Relaxed structures from a DFT study of these cases:
- the reaction Zr(acac)3* + F* + Hacac(g) → Zr(acac)4* + HF(g) at a top Zr atom (originally bonded to already come out onto the surface, 6.4 Å from its site, and has 6 F) on fluorinated monoclinic ZrO2(-111), with 18.0 F per nm²
- the reaction Zr(acac)4* → Zr vacancy + Zr(acac)4(g) at a top Zr atom (originally bonded to already come out onto the surface, 6.4 Å from its site, and has 6 F) on fluorinated monoclinic ZrO2(-111), with 18.0 F per nm²
- the reaction Zr* + 4 F* → Zr vacancy + ZrF4(g) at a top Zr atom (originally bonded to already come out onto the surface, 6.4 Å from its site, and has 6 F) on fluorinated monoclinic ZrO2(-111), with 18.0 F per nm²
- the reaction Zr* + 4 F* + 4 Hacac(g) → Zr vacancy + Zr(acac)4(g) + 4 HF(g) at a top Zr atom (originally bonded to already come out onto the surface, 6.4 Å from its site, and has 6 F) on fluorinated monoclinic ZrO2(-111), with 18.0 F per nm²
- the reaction Zr(acac)3* + F* + Sn(acac)2(g) → Zr(acac)4* + SnF(acac)(g) at a top Zr atom (originally bonded to already come out onto the surface, 6.4 Å from its site, and has 6 F) on fluorinated monoclinic ZrO2(-111), with 18.0 F per nm²
- the reaction Zr* + 4 F* + 4 Sn(acac)2(g) → Zr vacancy + Zr(acac)4(g) + 4 SnF(acac)(g) at a top Zr atom (originally bonded to already come out onto the surface, 6.4 Å from its site, and has 6 F) on fluorinated monoclinic ZrO2(-111), with 18.0 F per nm²
- a top Zr atom (originally bonded to already come out onto the surface, 6.4 Å from its site, and has 6 F) carrying 3 acac (the surface has 3 F fewer) on fluorinated monoclinic ZrO2(-111), with 18.0 F per nm²
- a top Zr atom (originally bonded to already come out onto the surface, 6.4 Å from its site, and has 6 F) carrying 4 acac (the surface has 4 F fewer) on fluorinated monoclinic ZrO2(-111), with 18.0 F per nm²

They can include metastable forms and reference structures, such as a clean host or a free molecule. Learned potentials proposed many of the starting structures, and made any amorphous part.

A slab (C20F44H28O56Zr36), relaxed in r2SCAN+rVV10 with the first 48 atoms held:
184
Lattice="11.9703 0 0 -4.9808 11.1149 0 0 0 30" pbc="T T F"
F 9.416 1.998 6.005
F 3.769 5.708 6.004
F -1.879 9.416 6
F 6.556 1.361 6.582
F 0.907 5.067 6.582
F 7.224 8.771 6.582
F 2.499 2.951 6.812
F 8.819 6.657 6.812
F 3.168 10.36 6.813
F -0.054 2.424 6.918
F 6.268 6.127 6.92
F 0.618 9.832 6.919
F 1.662 0.015 7.116
F 7.983 3.722 7.116
F 2.332 7.427 7.116
F 10.669 0.321 7.457
F 5.018 4.027 7.457
F -0.633 7.733 7.457
Zr 9.733 2.516 7.792
Zr 4.082 6.221 7.793
Zr -1.568 9.925 7.79
O 4.276 0.652 7.855
O -1.375 4.358 7.854
O 4.945 8.062 7.856
Zr 6.382 0.217 8.083
Zr 0.73 3.923 8.081
Zr 7.05 7.628 8.082
Zr 3.832 2.529 8.253
Zr -1.818 6.235 8.253
Zr 4.502 9.94 8.254
F 8.421 0.907 8.529
F 2.77 4.612 8.528
F -2.88 8.319 8.529
Zr 0.496 0.382 8.725
Zr 6.815 4.087 8.724
Zr 1.165 7.793 8.724
F 1.828 2.098 8.913
F 8.149 5.802 8.914
F 2.499 9.507 8.915
O 5.924 2.207 8.965
O 0.273 5.912 8.964
O 6.593 9.617 8.966
O -0.662 2.122 9.224
O 5.658 5.827 9.225
O 0.008 9.533 9.225
O 8.57 3.279 9.473
O 2.92 6.984 9.473
O -2.73 10.69 9.473
O 3.845 2.977 10.203
O -1.804 6.619 10.2
O 4.518 10.377 10.2
O 6.631 0.238 10.522
O 0.99 3.922 10.525
O 7.337 7.679 10.514
O 0.241 0.274 10.813
O 6.535 4.007 10.844
O 0.893 7.706 10.837
Zr 5.518 2.038 11.146
Zr -0.073 5.697 11.127
Zr 6.21 9.447 11.159
O 4.224 0.463 11.319
Zr -0.32 2.289 11.349
Zr 6.041 6.087 11.332
O 4.915 7.879 11.266
Zr 0.382 9.777 11.355
O 9.652 1.747 11.508
Zr 8.592 3.582 11.544
O -1.356 4.113 11.498
Zr 2.962 7.244 11.524
Zr -2.7 10.963 11.542
O 4.092 5.439 11.584
O -1.58 9.159 11.586
Zr 8.419 0.158 11.735
Zr -2.874 7.566 11.727
Zr 2.779 3.868 11.779
O 8.091 5.662 12.014
O 1.786 1.951 12.065
O 2.448 9.322 12.053
O 1.695 5.669 12.345
O 7.27 1.973 12.351
O -3.985 9.394 12.42
O -1.149 6.623 12.63
O 4.444 2.895 12.737
O 5.18 10.357 12.698
O -0.367 1.518 13.338
O 6.089 6.464 13.4
O 0.493 10.215 13.43
O 8.607 3.806 13.618
O 3.356 7.489 13.604
O -2.389 11.091 13.731
O 8.081 0.072 13.899
O -3.183 7.36 13.867
F 0.858 7.603 13.941
O 2.353 3.697 13.972
Zr 1.405 1.756 14.19
F 6.251 3.914 14.231
Zr 7.773 5.538 14.198
Zr 2.288 9.258 14.161
F 0.041 5.076 14.319
Zr 7.726 2.127 14.496
Zr 10.284 0.136 14.58
Zr -1.149 6.869 14.601
F 5.563 1.488 14.703
Zr 4.306 3.421 14.74
Zr 1.961 5.814 14.734
F 6.456 8.766 14.67
Zr -3.423 9.295 14.673
O -1.354 8.866 14.849
O 9.576 1.844 14.942
O 4.029 5.391 14.955
Zr 4.939 7.25 15.043
Zr -0.646 10.783 15.102
F -4.589 11.034 15.056
F 4.164 9.37 15.184
F 3.267 1.704 15.425
F -2.486 5.612 15.515
F 0.648 2.45 15.826
F 6.634 6.094 15.806
F 2.631 7.505 15.837
F 1.15 9.763 15.785
F 7.747 3.545 16.097
F 0.18 6.722 16.113
F -2.496 10.562 16.169
F -3.587 8.259 16.325
F 7.348 1.195 16.398
F 1.931 4.858 16.406
O 5.48 11.061 16.72
O 4.899 3.358 16.766
F 5.013 7.592 16.952
O 4.722 0.079 17.196
H 2.285 3.04 17.46
O 9.758 2.66 17.59
H 0.033 8.532 17.606
H -1.674 8.944 17.649
C 11.205 0.078 17.74
H -0.036 4.316 17.827
H 6.439 9.071 17.849
C 4.299 3.704 17.857
Zr 7.77 2.472 17.996
H -4.033 9.983 18.082
C -1.078 2.527 18.181
C 3.055 2.971 18.228
C -0.728 9.066 18.183
H 3.321 1.913 18.317
C 6.866 9.961 18.302
C -0.348 10.511 18.262
C -0.456 1.303 18.362
O 7.104 4.425 18.365
O 8.21 0.45 18.631
C -0.47 3.791 18.687
C 4.793 4.718 18.679
H 7.047 7.009 18.682
H 4.064 9.14 18.749
C 6.125 5.135 18.764
O 5.99 1.917 18.934
H 0.385 1.282 19.045
H -1.244 4.432 19.114
H 2.656 3.33 19.175
H -0.805 8.612 19.169
H 4.081 5.199 19.339
H 0.324 3.608 19.408
C 6.493 6.423 19.42
H 6.755 9.935 19.389
C -0.134 11.074 19.541
H 2.525 9.147 19.579
H 5.621 6.991 19.736
C 3.562 9.486 19.656
C 3.561 10.982 19.702
C 5.417 1.193 19.816
O 8.52 2.732 20.009
H 7.163 6.234 20.262
H -0.457 10.482 20.388
H 4.018 9.042 20.54
C 8.897 0.561 20.873
C 8.918 1.952 20.94
C 5.352 1.77 21.198
H 4.72 2.663 21.152
H 6.342 2.102 21.513
H 4.242 11.111 21.734
H 4.94 1.074 21.925
H 10.351 3.179 21.902
C 9.437 2.641 22.167
H 8.716 3.39 22.499
H 9.653 1.947 22.976

A slab (C20F44H28O56Zr36), relaxed in r2SCAN+rVV10 with the first 48 atoms held:
184
Lattice="11.9703 0 0 -4.9808 11.1149 0 0 0 30" pbc="T T F"
F 9.416 1.998 6.005
F 3.769 5.708 6.004
F -1.879 9.416 6
F 6.556 1.361 6.582
F 0.907 5.067 6.582
F 7.224 8.771 6.582
F 2.499 2.951 6.812
F 8.819 6.657 6.812
F 3.168 10.36 6.813
F -0.054 2.424 6.918
F 6.268 6.127 6.92
F 0.618 9.832 6.919
F 1.662 0.015 7.116
F 7.983 3.722 7.116
F 2.332 7.427 7.116
F 10.669 0.321 7.457
F 5.018 4.027 7.457
F -0.633 7.733 7.457
Zr 9.733 2.516 7.792
Zr 4.082 6.221 7.793
Zr -1.568 9.925 7.79
O 4.276 0.652 7.855
O -1.375 4.358 7.854
O 4.945 8.062 7.856
Zr 6.382 0.217 8.083
Zr 0.73 3.923 8.081
Zr 7.05 7.628 8.082
Zr 3.832 2.529 8.253
Zr -1.818 6.235 8.253
Zr 4.502 9.94 8.254
F 8.421 0.907 8.529
F 2.77 4.612 8.528
F -2.88 8.319 8.529
Zr 0.496 0.382 8.725
Zr 6.815 4.087 8.724
Zr 1.165 7.793 8.724
F 1.828 2.098 8.913
F 8.149 5.802 8.914
F 2.499 9.507 8.915
O 5.924 2.207 8.965
O 0.273 5.912 8.964
O 6.593 9.617 8.966
O -0.662 2.122 9.224
O 5.658 5.827 9.225
O 0.008 9.533 9.225
O 8.57 3.279 9.473
O 2.92 6.984 9.473
O -2.73 10.69 9.473
O 3.844 2.976 10.203
O -1.804 6.619 10.199
O 4.518 10.377 10.2
O 6.631 0.237 10.523
O 0.99 3.922 10.525
O 7.337 7.679 10.514
O 0.241 0.274 10.813
O 6.535 4.007 10.843
O 0.893 7.706 10.838
Zr 5.518 2.037 11.145
Zr -0.073 5.698 11.127
Zr 6.21 9.448 11.159
O 4.224 0.464 11.321
Zr -0.32 2.289 11.349
Zr 6.041 6.087 11.331
O 4.915 7.879 11.267
Zr 0.382 9.777 11.356
O 9.653 1.747 11.509
Zr 8.593 3.581 11.543
O -1.356 4.113 11.498
Zr 2.962 7.244 11.524
Zr -2.7 10.964 11.542
O 4.092 5.439 11.584
O -1.58 9.16 11.586
Zr 8.419 0.158 11.737
Zr -2.874 7.566 11.727
Zr 2.779 3.868 11.778
O 8.091 5.662 12.014
O 1.785 1.952 12.065
O 2.448 9.321 12.054
O 7.27 1.974 12.35
O 1.695 5.668 12.345
O -3.985 9.394 12.419
O -1.15 6.622 12.63
O 4.443 2.896 12.736
O 5.18 10.357 12.698
O -0.367 1.518 13.34
O 6.09 6.464 13.4
O 0.493 10.214 13.431
O 8.609 3.805 13.618
O 3.355 7.486 13.605
O -2.389 11.092 13.732
O 8.081 0.073 13.898
O -3.183 7.36 13.867
F 0.856 7.603 13.941
O 2.353 3.698 13.973
Zr 1.404 1.757 14.191
F 6.251 3.915 14.228
Zr 7.774 5.538 14.198
Zr 2.286 9.258 14.163
F 0.041 5.078 14.322
Zr 7.727 2.127 14.495
Zr 10.285 0.136 14.581
Zr -1.15 6.87 14.603
F 5.561 1.489 14.699
Zr 4.307 3.421 14.739
Zr 1.962 5.816 14.733
F 6.457 8.768 14.67
Zr -3.422 9.295 14.674
O -1.354 8.867 14.849
O 9.576 1.844 14.945
O 4.029 5.391 14.959
Zr 4.942 7.25 15.04
Zr -0.646 10.785 15.103
F -4.587 11.035 15.058
F 4.165 9.371 15.182
F 3.267 1.706 15.427
F -2.487 5.612 15.516
F 0.65 2.449 15.829
F 6.636 6.094 15.806
F 2.625 7.511 15.836
F 1.15 9.766 15.786
F 7.747 3.545 16.095
F 0.173 6.727 16.117
F -2.495 10.562 16.17
F -3.587 8.26 16.326
F 7.342 1.197 16.394
F 1.927 4.866 16.407
O 5.481 11.06 16.721
O 4.906 3.358 16.765
F 5.012 7.592 16.949
O 4.721 0.083 17.197
H 2.303 3.02 17.442
O 9.757 2.658 17.59
H 0.038 8.535 17.611
H -1.668 8.947 17.645
C 11.203 0.077 17.743
H -0.016 4.302 17.831
C 4.305 3.72 17.852
H 6.415 9.07 17.875
Zr 7.768 2.47 17.994
H -4.042 9.965 18.045
C -1.081 2.526 18.183
C 3.055 3 18.229
C -0.725 9.07 18.183
C 6.866 9.961 18.303
C -0.346 10.515 18.262
C -0.46 1.301 18.366
H 3.327 1.951 18.382
O 7.115 4.426 18.368
O 8.2 0.445 18.62
C -0.473 3.791 18.687
C 4.804 4.738 18.665
H 7.089 7.006 18.66
H 4.055 9.132 18.728
C 6.139 5.146 18.753
O 5.987 1.924 18.935
H 0.379 1.28 19.051
H 2.632 3.406 19.146
H -1.249 4.442 19.091
H -0.807 8.617 19.169
H 4.093 5.234 19.314
H 0.304 3.608 19.427
C 6.513 6.44 19.397
H 6.791 9.95 19.394
H 2.506 9.139 19.541
C -0.128 11.075 19.542
C 3.544 9.473 19.632
H 5.644 7.024 19.688
C 3.547 10.969 19.688
C 5.42 1.196 19.818
O 8.517 2.717 20.009
H 7.165 6.253 20.254
H -0.448 10.482 20.388
H 3.988 9.021 20.518
C 8.88 0.54 20.864
C 8.905 1.93 20.938
C 5.354 1.772 21.2
H 4.667 2.623 21.169
H 6.328 2.164 21.491
H 4.219 11.084 21.724
H 4.999 1.054 21.937
H 10.276 3.222 21.911
C 9.409 2.612 22.176
H 8.646 3.297 22.551
H 9.687 1.908 22.957

A slab (C20F44H28O56Zr36), relaxed in r2SCAN+rVV10 with the first 48 atoms held:
184
Lattice="11.9703 0 0 -4.9808 11.1149 0 0 0 30" pbc="T T F"
F 9.416 1.998 6.005
F 3.769 5.708 6.004
F -1.879 9.416 6
F 6.556 1.361 6.582
F 0.907 5.067 6.582
F 7.224 8.771 6.582
F 2.499 2.951 6.812
F 8.819 6.657 6.812
F 3.168 10.36 6.813
F -0.054 2.424 6.918
F 6.268 6.127 6.92
F 0.618 9.832 6.919
F 1.662 0.015 7.116
F 7.983 3.722 7.116
F 2.332 7.427 7.116
F 10.669 0.321 7.457
F 5.018 4.027 7.457
F -0.633 7.733 7.457
Zr 9.733 2.516 7.792
Zr 4.082 6.221 7.793
Zr -1.568 9.925 7.79
O 4.276 0.652 7.855
O -1.375 4.358 7.854
O 4.945 8.062 7.856
Zr 6.382 0.217 8.083
Zr 0.73 3.923 8.081
Zr 7.05 7.628 8.082
Zr 3.832 2.529 8.253
Zr -1.818 6.235 8.253
Zr 4.502 9.94 8.254
F 8.421 0.907 8.529
F 2.77 4.612 8.528
F -2.88 8.319 8.529
Zr 0.496 0.382 8.725
Zr 6.815 4.087 8.724
Zr 1.165 7.793 8.724
F 1.828 2.098 8.913
F 8.149 5.802 8.914
F 2.499 9.507 8.915
O 5.924 2.207 8.965
O 0.273 5.912 8.964
O 6.593 9.617 8.966
O -0.662 2.122 9.224
O 5.658 5.827 9.225
O 0.008 9.533 9.225
O 8.57 3.279 9.473
O 2.92 6.984 9.473
O -2.73 10.69 9.473
O 3.844 2.976 10.203
O -1.804 6.619 10.199
O 4.518 10.377 10.2
O 6.631 0.237 10.523
O 0.99 3.921 10.525
O 7.337 7.678 10.514
O 0.241 0.274 10.813
O 6.535 4.007 10.843
O 0.893 7.706 10.838
Zr 5.518 2.037 11.145
Zr -0.073 5.697 11.127
Zr 6.211 9.447 11.159
O 4.225 0.464 11.321
Zr -0.32 2.289 11.349
Zr 6.041 6.087 11.331
O 4.915 7.879 11.267
Zr 0.382 9.776 11.356
O 9.653 1.747 11.509
Zr 8.592 3.581 11.543
O -1.356 4.113 11.498
Zr 2.962 7.244 11.524
Zr -2.7 10.964 11.542
O 4.092 5.439 11.584
O -1.58 9.16 11.586
Zr 8.419 0.158 11.737
Zr -2.874 7.566 11.727
Zr 2.779 3.868 11.778
O 8.091 5.661 12.014
O 1.785 1.951 12.065
O 2.448 9.321 12.054
O 7.27 1.973 12.35
O 1.695 5.668 12.345
O -3.985 9.394 12.419
O -1.15 6.622 12.63
O 4.444 2.896 12.736
O 5.18 10.357 12.698
O -0.367 1.518 13.34
O 6.089 6.464 13.401
O 0.493 10.214 13.431
O 8.609 3.805 13.618
O 3.355 7.486 13.605
O -2.389 11.092 13.732
O 8.081 0.072 13.898
O -3.183 7.36 13.867
F 0.856 7.602 13.942
O 2.353 3.697 13.973
Zr 1.404 1.757 14.191
F 6.251 3.914 14.229
Zr 7.774 5.537 14.198
Zr 2.287 9.258 14.163
F 0.041 5.078 14.322
Zr 7.727 2.127 14.495
Zr 10.285 0.136 14.581
Zr -1.15 6.869 14.603
F 5.56 1.488 14.698
Zr 4.307 3.42 14.739
Zr 1.963 5.816 14.733
F 6.456 8.768 14.67
Zr -3.423 9.294 14.674
O -1.354 8.866 14.849
O 9.576 1.843 14.946
O 4.029 5.39 14.959
Zr 4.942 7.249 15.04
Zr -0.646 10.784 15.102
F -4.587 11.035 15.057
F 4.165 9.37 15.183
F 3.267 1.706 15.427
F -2.487 5.612 15.516
F 0.649 2.449 15.828
F 6.636 6.093 15.807
F 2.625 7.509 15.837
F 1.15 9.765 15.785
F 7.747 3.543 16.096
F 0.172 6.727 16.118
F -2.496 10.562 16.17
F -3.587 8.26 16.326
F 7.341 1.195 16.392
F 1.926 4.865 16.407
O 5.482 11.058 16.721
O 4.906 3.357 16.765
F 5.012 7.59 16.949
O 4.721 0.079 17.196
H 2.295 3.04 17.454
O 9.756 2.656 17.593
H 0.032 8.532 17.607
H -1.674 8.945 17.648
C 11.203 0.075 17.744
H -0.032 4.309 17.83
C 4.306 3.713 17.854
H 6.406 9.067 17.883
Zr 7.768 2.466 17.994
H -4.045 9.956 18.038
C -1.081 2.524 18.184
C 3.058 2.988 18.229
C -0.729 9.067 18.183
H 3.323 1.933 18.343
C 6.864 9.958 18.305
C -0.349 10.511 18.262
C -0.459 1.299 18.367
O 7.115 4.421 18.37
O 8.197 0.438 18.615
C -0.473 3.789 18.689
C 4.803 4.73 18.67
H 7.08 7.003 18.666
H 4.058 9.123 18.723
C 6.138 5.14 18.758
O 5.987 1.919 18.934
H 0.38 1.278 19.052
H -1.248 4.433 19.108
H 2.651 3.368 19.164
H -0.807 8.612 19.168
H 4.092 5.222 19.321
H 0.315 3.606 19.417
C 6.51 6.432 19.403
H 6.798 9.952 19.396
H 2.497 9.13 19.51
C -0.132 11.072 19.542
C 3.533 9.462 19.62
H 5.64 7.013 19.701
C 3.539 10.958 19.682
C 5.417 1.192 19.817
O 8.516 2.705 20.01
H 7.168 6.246 20.256
H -0.453 10.479 20.387
H 3.962 9.006 20.511
C 8.871 0.524 20.86
C 8.901 1.915 20.938
C 5.351 1.769 21.2
H 4.671 2.626 21.166
H 6.328 2.153 21.493
H 4.207 11.065 21.719
H 4.988 1.053 21.935
H 10.287 3.184 21.917
C 9.407 2.591 22.177
H 8.653 3.291 22.545
H 9.667 1.884 22.962

A slab (C20F44H28O56Zr36), relaxed in r2SCAN+rVV10 with the first 48 atoms held:
184
Lattice="11.9703 0 0 -4.9808 11.1149 0 0 0 30" pbc="T T F"
F 9.416 1.998 6.005
F 3.769 5.708 6.004
F -1.879 9.416 6
F 6.556 1.361 6.582
F 0.907 5.067 6.582
F 7.224 8.771 6.582
F 2.499 2.951 6.812
F 8.819 6.657 6.812
F 3.168 10.36 6.813
F -0.054 2.424 6.918
F 6.268 6.127 6.92
F 0.618 9.832 6.919
F 1.662 0.015 7.116
F 7.983 3.722 7.116
F 2.332 7.427 7.116
F 10.669 0.321 7.457
F 5.018 4.027 7.457
F -0.633 7.733 7.457
Zr 9.733 2.516 7.792
Zr 4.082 6.221 7.793
Zr -1.568 9.925 7.79
O 4.276 0.652 7.855
O -1.375 4.358 7.854
O 4.945 8.062 7.856
Zr 6.382 0.217 8.083
Zr 0.73 3.923 8.081
Zr 7.05 7.628 8.082
Zr 3.832 2.529 8.253
Zr -1.818 6.235 8.253
Zr 4.502 9.94 8.254
F 8.421 0.907 8.529
F 2.77 4.612 8.528
F -2.88 8.319 8.529
Zr 0.496 0.382 8.725
Zr 6.815 4.087 8.724
Zr 1.165 7.793 8.724
F 1.828 2.098 8.913
F 8.149 5.802 8.914
F 2.499 9.507 8.915
O 5.924 2.207 8.965
O 0.273 5.912 8.964
O 6.593 9.617 8.966
O -0.662 2.122 9.224
O 5.658 5.827 9.225
O 0.008 9.533 9.225
O 8.57 3.279 9.473
O 2.92 6.984 9.473
O -2.73 10.69 9.473
O 3.839 2.979 10.207
O -1.804 6.615 10.206
O 4.521 10.384 10.177
O 6.605 0.241 10.503
O 0.994 3.928 10.531
O 7.346 7.662 10.503
O 0.239 0.276 10.805
O 6.538 4.013 10.844
O 0.888 7.699 10.84
Zr -0.069 5.7 11.132
Zr 6.226 9.425 11.112
Zr 5.507 2.047 11.155
O 4.922 7.876 11.242
Zr -0.312 2.29 11.337
Zr 6.041 6.078 11.336
O 4.214 0.465 11.35
Zr 0.368 9.775 11.365
O 9.661 1.743 11.524
O -1.348 4.109 11.512
Zr 2.964 7.254 11.527
Zr 8.593 3.576 11.555
O 4.093 5.448 11.588
O -1.59 9.161 11.6
Zr -2.714 10.97 11.553
Zr 8.381 0.169 11.679
Zr -2.875 7.566 11.739
Zr 2.787 3.868 11.801
O 8.104 5.651 12.03
O 2.43 9.334 12.029
O 1.779 1.961 12.075
O 7.267 1.983 12.337
O 1.707 5.675 12.363
O -4.005 9.388 12.396
O -1.147 6.63 12.642
O 5.143 10.339 12.615
O 4.458 2.909 12.744
O -0.335 1.42 13.323
O 6.102 6.446 13.402
O 0.489 10.204 13.447
O 8.642 3.781 13.643
O 3.412 7.574 13.594
O 8.096 0.07 13.821
O -2.475 11.078 13.751
O -3.19 7.375 13.89
F 0.888 7.605 13.945
O 2.355 3.684 13.993
Zr 1.407 1.759 14.227
Zr 7.792 5.525 14.199
Zr 2.306 9.289 14.162
F 6.292 3.893 14.286
F 0.043 5.075 14.33
Zr 10.312 0.075 14.407
Zr 7.765 2.094 14.533
F 6.395 8.811 14.542
Zr -1.137 6.881 14.609
F 5.595 1.475 14.723
Zr -3.459 9.312 14.698
Zr 4.335 3.419 14.778
Zr 1.966 5.805 14.752
O 4.035 5.399 14.921
O -1.386 8.865 14.894
O 9.626 1.731 14.988
Zr 4.953 7.246 15.049
Zr -0.638 10.77 15.151
F 4.182 9.483 15.28
F -4.726 11.007 15.259
F 3.284 1.68 15.399
F -2.475 5.628 15.522
F 6.647 6.066 15.804
F 2.715 7.48 15.842
F 1.144 9.697 15.785
F 0.642 2.428 15.856
F 0.228 6.737 16.102
F 7.815 3.36 16.168
F -2.52 10.591 16.161
F 7.449 1.008 16.34
F 1.95 4.844 16.409
F 8.203 8.37 16.363
O 4.849 3.349 16.759
F 5.128 7.683 16.923
O 4.704 0.001 17.19
H 2.297 3.044 17.511
O 9.872 0.893 17.628
H -0.261 8.486 17.625
H 0.094 4.969 17.812
H -1.927 9.028 17.792
H 6.355 10.005 17.755
H -4.131 10.99 17.831
C 4.332 3.662 17.913
Zr 8.056 2.096 18.048
O 9.703 3.468 18.06
C 11.006 0.965 18.216
C 3.055 2.99 18.29
C -0.937 9.077 18.251
C -0.444 10.489 18.294
C 6.853 10.828 18.267
H 3.288 1.932 18.446
C -1.089 3.367 18.53
O 7.237 4.12 18.468
H 6.978 6.854 18.617
H 3.83 8.452 18.617
O 2.789 11.038 18.556
O 6.082 1.794 18.841
C -0.465 2.142 18.774
C 4.934 4.562 18.768
C -0.362 4.653 18.754
C 6.315 4.882 18.841
H 2.1 8.633 18.819
H -1.066 5.426 19.064
H 0.529 2.13 19.198
H 2.656 3.403 19.215
H -0.975 8.634 19.244
C 3.059 8.829 19.299
H 7 10.545 19.313
H 0.437 4.545 19.488
H 4.293 5.028 19.507
C 6.726 6.189 19.451
C 3.254 10.305 19.461
C -0.199 11.081 19.538
C 5.485 1.154 19.757
H 5.92 6.657 20.015
O 8.679 1.979 20.05
H 7.617 6.061 20.065
H 3.133 8.293 20.245
H -0.54 10.539 20.409
C 3.956 10.807 20.586
C 9.093 1.043 20.834
C 5.547 1.74 21.136
H 4.94 2.651 21.131
H 4.336 10.103 21.313
H 6.569 2.048 21.359
H 10.645 2.106 21.794
H 5.171 1.064 21.902
C 9.764 1.527 22.081
H 9.096 2.207 22.614
H 10.059 0.712 22.739

A slab (C20F44H28O56Zr36), relaxed in r2SCAN+rVV10 with the first 48 atoms held:
184
Lattice="11.9703 0 0 -4.9808 11.1149 0 0 0 30" pbc="T T F"
F 9.416 1.998 6.005
F 3.769 5.708 6.004
F -1.879 9.416 6
F 6.556 1.361 6.582
F 0.907 5.067 6.582
F 7.224 8.771 6.582
F 2.499 2.951 6.812
F 8.819 6.657 6.812
F 3.168 10.36 6.813
F -0.054 2.424 6.918
F 6.268 6.127 6.92
F 0.618 9.832 6.919
F 1.662 0.015 7.116
F 7.983 3.722 7.116
F 2.332 7.427 7.116
F 10.669 0.321 7.457
F 5.018 4.027 7.457
F -0.633 7.733 7.457
Zr 9.733 2.516 7.792
Zr 4.082 6.221 7.793
Zr -1.568 9.925 7.79
O 4.276 0.652 7.855
O -1.375 4.358 7.854
O 4.945 8.062 7.856
Zr 6.382 0.217 8.083
Zr 0.73 3.923 8.081
Zr 7.05 7.628 8.082
Zr 3.832 2.529 8.253
Zr -1.818 6.235 8.253
Zr 4.502 9.94 8.254
F 8.421 0.907 8.529
F 2.77 4.612 8.528
F -2.88 8.319 8.529
Zr 0.496 0.382 8.725
Zr 6.815 4.087 8.724
Zr 1.165 7.793 8.724
F 1.828 2.098 8.913
F 8.149 5.802 8.914
F 2.499 9.507 8.915
O 5.924 2.207 8.965
O 0.273 5.912 8.964
O 6.593 9.617 8.966
O -0.662 2.122 9.224
O 5.658 5.827 9.225
O 0.008 9.533 9.225
O 8.57 3.279 9.473
O 2.92 6.984 9.473
O -2.73 10.69 9.473
O 3.84 2.965 10.208
O -1.806 6.653 10.207
O 4.539 10.416 10.189
O 6.67 0.249 10.534
O 1.008 3.937 10.549
O 7.343 7.636 10.553
O 0.221 0.303 10.83
O 6.558 4.014 10.821
O 0.899 7.704 10.843
Zr 5.525 2.037 11.135
Zr 6.229 9.425 11.149
Zr -0.102 5.745 11.173
O 4.907 7.864 11.222
O 4.245 0.463 11.271
Zr -0.246 2.355 11.309
O -1.398 4.153 11.329
Zr 6.037 6.077 11.35
Zr 0.39 9.782 11.331
Zr 8.63 3.569 11.474
Zr 2.969 7.235 11.519
O 4.084 5.432 11.602
O -1.564 9.162 11.586
Zr -2.698 10.99 11.555
Zr 8.459 0.145 11.743
O 9.755 1.751 11.664
Zr 2.791 3.835 11.835
Zr -2.833 7.584 11.792
O 2.464 9.314 12.036
O 1.751 1.909 12.103
O 8.102 5.576 12.102
O 7.341 2.016 12.331
O 1.672 5.664 12.386
O -3.968 9.4 12.354
O 4.522 2.898 12.71
O -1.153 6.625 12.708
O 5.103 10.235 12.673
F -0.192 2.761 13.384
O 6.08 6.537 13.403
O 0.502 10.16 13.385
O 3.306 7.456 13.621
O 2.722 0.04 13.658
F 8.889 3.734 13.682
O 8.096 0.058 13.936
O -3.227 7.47 13.916
O 2.47 3.717 13.975
O 0.137 0.184 14.106
Zr 2.215 9.219 14.134
Zr 7.709 5.58 14.19
F 0.797 7.603 14.194
Zr 1.436 1.736 14.362
O 6.535 3.899 14.375
Zr 7.561 2.068 14.47
Zr 2.068 5.728 14.645
F 6.291 8.891 14.64
Zr -3.552 9.531 14.617
F 0.029 5.307 14.671
Zr 5.26 10.92 14.655
O 5.724 1.451 14.802
Zr 4.581 3.384 14.752
Zr -1.259 7.043 14.783
F 9.667 1.728 14.942
O 4.155 5.367 14.999
O -1.501 9.063 14.964
Zr -0.602 10.931 15.025
Zr 4.899 7.219 15.149
F 4 9.299 15.319
F 3.319 1.774 15.37
F 9.382 5.576 15.471
F 6.71 6.263 15.831
F 1.17 9.835 15.761
F 0.62 2.443 15.943
F 2.653 7.36 15.89
F -3.141 11.098 15.934
F -3.794 8.595 16.309
F 7.787 2.577 16.435
F 1.933 4.927 16.392
F 5.706 10.809 16.541
F -0.502 7.096 16.57
O 4.794 3.305 16.844
F 5.014 7.584 17.035
O -0.624 11.102 17.086
H -0.039 4.602 17.246
H 2.178 3.047 17.481
O 7.182 0.47 17.751
H -2.08 8.915 17.82
C 4.201 3.608 17.938
O 9.69 3.316 18.031
H 4.059 9.885 18.004
C -0.487 10.291 18.083
H 2.939 8.521 18.237
H 3.151 1.829 18.285
C 2.929 2.9 18.257
O 6.97 4.188 18.319
C -0.317 4.549 18.3
C 2.007 10.436 18.278
Zr 7.932 2.33 18.535
C -1.102 3.316 18.524
H -0.945 5.419 18.495
C 3.177 9.543 18.536
H 6.796 6.885 18.65
C -1.743 9.642 18.563
C 0.735 9.949 18.633
H -2.536 10.39 18.624
C 4.726 4.565 18.812
C 6.071 4.936 18.832
H 0.595 4.586 18.891
H 6.391 10.238 18.971
O 9.386 0.983 19.247
C -0.573 2.201 19.185
H 2.531 3.227 19.216
H 0.73 9.079 19.28
C 10.658 1.049 19.416
H 0.479 2.199 19.427
H 4.045 5.041 19.507
C 6.531 6.204 19.466
H -1.607 9.14 19.52
H 3.401 9.54 19.607
C 6.343 10.897 19.845
O 6.336 1.852 19.851
H 7.43 6.03 20.06
H 5.751 6.677 20.06
H -4.614 11.072 20.203
O 8.518 3.274 20.424
H 5.753 10.394 20.611
H 3.855 1.969 20.701
C 5.936 2.197 21.014
H 4.647 0.557 21.371
C 4.607 1.647 21.424
C 7.944 3.496 21.529
C 6.673 3.011 21.869
H 8.957 5.289 22.053
H 4.315 1.961 22.424
C 8.72 4.326 22.509
H 9.673 3.832 22.711
H 6.265 3.251 22.84
H 8.184 4.485 23.442
